Relaxed structures from a DFT study of these cases:
- dicarbonyl(methylcyclopentadienyl)(nitrosyl)molybdenum adsorbed on a full inhibitor layer of aniline (bound by aniline → C6H6N* + ½ H2; 2.0 per nm²) on bare W(110)
- the reaction Mo(MeCp)(CO)2(NO) → O* + C8H7MoNO2* (Mo(MeCp)(CO)2(NO) = dicarbonyl(methylcyclopentadienyl)(nitrosyl)molybdenum) at a full inhibitor layer of aniline (bound by aniline → C6H6N* + ½ H2; 2.0 per nm²) on bare W(110)
- dicarbonyl(methylcyclopentadienyl)(nitrosyl)molybdenum adsorbed on a full inhibitor layer of aniline (bound by aniline → C6H6N* + ½ H2; 2.0 per nm²), less one molecule per cell, on bare W(110)
- the reaction Mo(MeCp)(CO)2(NO) → O* + C8H7MoNO2* (Mo(MeCp)(CO)2(NO) = dicarbonyl(methylcyclopentadienyl)(nitrosyl)molybdenum) at a full inhibitor layer of aniline (bound by aniline → C6H6N* + ½ H2; 2.0 per nm²), less one molecule per cell, on bare W(110)

They can include metastable forms and reference structures, such as a clean host or a free molecule. Learned potentials proposed many of the starting structures, and made any amorphous part.

A slab (C20H19MoN3O3W84), relaxed in r2SCAN+rVV10 with the first 42 atoms held:
130
Lattice="12.9382 0 0 -5.9863 11.47 0 0 0 25" pbc="T T F"
W 3.862 0.273 6
W 11.586 0.819 6
W 6.373 1.365 6
W 1.159 1.912 6
W 8.883 2.458 6
W 3.669 3.004 6
W -1.545 3.55 6
W 6.179 4.096 6
W 0.965 4.643 6
W 8.69 5.189 6
W 3.476 5.735 6
W -1.738 6.281 6
W 5.986 6.827 6
W 0.772 7.374 6
W 8.497 7.92 6
W 3.283 8.466 6
W -1.931 9.012 6
W 5.793 9.558 6
W 0.579 10.104 6
W -4.635 10.651 6
W 3.09 11.197 6
W 0 0 8.235
W 7.724 0.546 8.235
W 2.51 1.092 8.235
W 10.235 1.639 8.235
W 5.021 2.185 8.235
W -0.193 2.731 8.235
W 7.531 3.277 8.235
W 2.317 3.823 8.235
W 10.042 4.37 8.235
W 4.828 4.916 8.235
W -0.386 5.462 8.235
W 7.338 6.008 8.235
W 2.124 6.554 8.235
W -3.09 7.101 8.235
W 4.635 7.647 8.235
W -0.579 8.193 8.235
W 7.145 8.739 8.235
W 1.931 9.285 8.235
W -3.283 9.832 8.235
W 4.441 10.378 8.235
W -0.772 10.924 8.235
W 6.36 1.339 10.44
W 3.477 5.727 10.44
W -1.946 9.03 10.434
W -4.644 10.655 10.445
W 3.856 0.27 10.485
W 11.59 0.83 10.466
W 1.158 1.907 10.472
W 8.869 2.485 10.457
W 3.666 2.998 10.487
W -1.555 3.553 10.489
W 6.178 4.076 10.467
W 0.952 4.633 10.496
W 8.696 5.198 10.464
W -1.739 6.268 10.481
W 5.981 6.821 10.452
W 0.797 7.375 10.483
W 8.487 7.926 10.463
W 3.289 8.474 10.472
W 5.789 9.576 10.48
W 0.585 10.093 10.527
W 3.09 11.191 10.496
W 7.466 3.323 12.549
W 7.736 0.62 12.638
W 2.525 1.002 12.638
W 7.357 6.026 12.636
W 2.156 6.568 12.617
W -3.123 7.016 12.615
W 4.621 7.697 12.608
W -0.721 8.159 12.617
W 7.139 8.676 12.589
W 10.219 1.659 12.66
W 5.011 2.167 12.698
W 2.402 3.78 12.699
W 10.127 4.396 12.744
W 4.887 5.045 12.679
W -0.368 5.418 12.72
W -3.307 9.787 12.666
W 4.472 10.4 12.711
W -5.942 11.438 12.712
W -0.122 2.724 12.751
W 1.969 9.261 12.847
W -0.733 10.885 12.752
C 0.781 7.678 14.047
N 1.053 10.803 14.13
C -1.718 9.522 14.239
O 0.875 6.326 14.332
N 3.82 1.228 14.366
N 10.07 3.032 14.426
O 7.603 0.472 14.716
C 10.578 0.682 14.743
C 11.079 2.061 14.656
C 4.12 2.56 14.72
O -2.957 9.611 14.704
C 5.578 11.076 14.749
C 5.511 2.934 14.846
C 2.996 3.484 14.833
C 3.369 4.876 14.77
C 0.439 1.288 14.896
C -0.463 2.431 14.902
C 5.797 4.369 14.913
C 4.74 5.306 14.934
H 4.216 0.504 14.964
H 9.227 2.824 14.956
C 6.968 11.4 14.956
H 2.628 5.595 15.094
Mo 0.095 9.297 15.054
H 5.265 10.1 15.124
H 9.629 0.521 15.249
H 1.457 1.464 15.217
H 6.222 2.226 15.269
H 6.773 4.693 15.268
H 4.93 6.314 15.284
H -5.28 10.658 15.338
H 2.187 3.223 15.512
H -0.248 3.26 15.571
H -1.568 6.332 16.232
H -2.794 7.604 16.287
H 1.024 7.035 16.822
C -1.923 7.194 16.8
C 0.551 7.998 16.942
C -0.853 8.226 16.934
C 1.219 9.245 17.106
H 2.288 9.396 17.124
C -1.041 9.634 17.081
H -2.002 10.128 17.08
C 0.228 10.258 17.197
H 0.415 11.318 17.281
H -2.243 6.844 17.786

A slab (C20H19MoN3O3W84), relaxed in r2SCAN+rVV10 with the first 42 atoms held:
130
Lattice="12.9382 0 0 -5.9863 11.47 0 0 0 25" pbc="T T F"
W 3.862 0.273 6
W 11.586 0.819 6
W 6.373 1.365 6
W 1.159 1.912 6
W 8.883 2.458 6
W 3.669 3.004 6
W -1.545 3.55 6
W 6.179 4.096 6
W 0.965 4.643 6
W 8.69 5.189 6
W 3.476 5.735 6
W -1.738 6.281 6
W 5.986 6.827 6
W 0.772 7.374 6
W 8.497 7.92 6
W 3.283 8.466 6
W -1.931 9.012 6
W 5.793 9.558 6
W 0.579 10.104 6
W -4.635 10.651 6
W 3.09 11.197 6
W 0 0 8.235
W 7.724 0.546 8.235
W 2.51 1.092 8.235
W 10.235 1.639 8.235
W 5.021 2.185 8.235
W -0.193 2.731 8.235
W 7.531 3.277 8.235
W 2.317 3.823 8.235
W 10.042 4.37 8.235
W 4.828 4.916 8.235
W -0.386 5.462 8.235
W 7.338 6.008 8.235
W 2.124 6.554 8.235
W -3.09 7.101 8.235
W 4.635 7.647 8.235
W -0.579 8.193 8.235
W 7.145 8.739 8.235
W 1.931 9.285 8.235
W -3.283 9.832 8.235
W 4.441 10.378 8.235
W -0.772 10.924 8.235
W 6.385 1.342 10.445
W 8.877 2.47 10.443
W 8.69 5.209 10.447
W 3.867 0.288 10.477
W 11.585 0.826 10.495
W 1.173 1.911 10.49
W 3.683 3.016 10.503
W -1.565 3.553 10.478
W 6.178 4.072 10.462
W 0.93 4.634 10.458
W 3.462 5.712 10.458
W -1.744 6.293 10.462
W 5.973 6.827 10.488
W 0.773 7.368 10.453
W 8.492 7.937 10.473
W 3.294 8.485 10.468
W -1.94 9.013 10.471
W 5.794 9.578 10.517
W 0.585 10.092 10.469
W -4.649 10.65 10.497
W 3.108 11.218 10.478
W 7.499 3.234 12.54
W 7.724 0.511 12.624
W 7.356 5.931 12.575
W 2.117 6.601 12.585
W 4.615 7.553 12.609
W 1.95 9.291 12.608
W -3.181 9.931 12.636
W -0.699 10.911 12.637
W 0.052 0.079 12.736
W 2.575 1.073 12.706
W 10.172 1.634 12.71
W 5.053 2.128 12.679
W -0.19 2.741 12.737
W 2.228 3.934 12.703
W 10.063 4.408 12.672
W -0.459 5.442 12.692
W -3.122 7.079 12.716
W -0.544 8.193 12.665
W 4.93 4.886 12.817
W 7.229 8.665 12.813
W 4.502 10.338 12.762
N -4.096 8.655 13.93
O 5.495 8.805 13.88
C -0.937 6.972 14.32
N 3.772 1.872 14.393
N 9.993 3.22 14.424
C 3.772 3.284 14.632
C 2.571 5.425 14.578
C 3.932 6.067 14.635
C 10.966 2.254 14.735
C 2.496 3.967 14.815
O -0.486 5.885 14.823
C 10.466 0.909 14.878
C 0.344 1.468 14.881
C -0.565 2.603 14.891
H 3.942 7.113 14.947
C 5.445 11.293 14.856
C 12.84 0.104 14.975
H 9.142 3.088 14.964
C 5.019 3.908 15.003
Mo -2.301 8.461 14.994
C 5.082 5.31 15.079
H 1.763 5.973 15.073
H 4.121 1.32 15.17
H 1.362 1.656 15.197
H 5.856 3.292 15.309
H 5.131 10.349 15.287
H -0.627 11.128 15.252
H 9.515 0.751 15.376
H -0.318 3.501 15.448
H -5.429 10.835 15.42
H 5.949 5.817 15.482
H 1.804 3.59 15.564
C -3.165 6.79 15.6
C -1.14 10.385 15.859
H -3.221 11.171 16.086
O 9.331 5.884 16.167
H 0.484 8.899 16.165
C -2.484 10.418 16.326
C -0.528 9.214 16.375
C -2.693 9.273 17.133
C -1.47 8.511 17.17
H -0.529 6.613 17.473
H -3.603 9.02 17.655
C -1.192 7.301 17.999
H -2.109 6.767 18.241
H -0.711 7.59 18.937
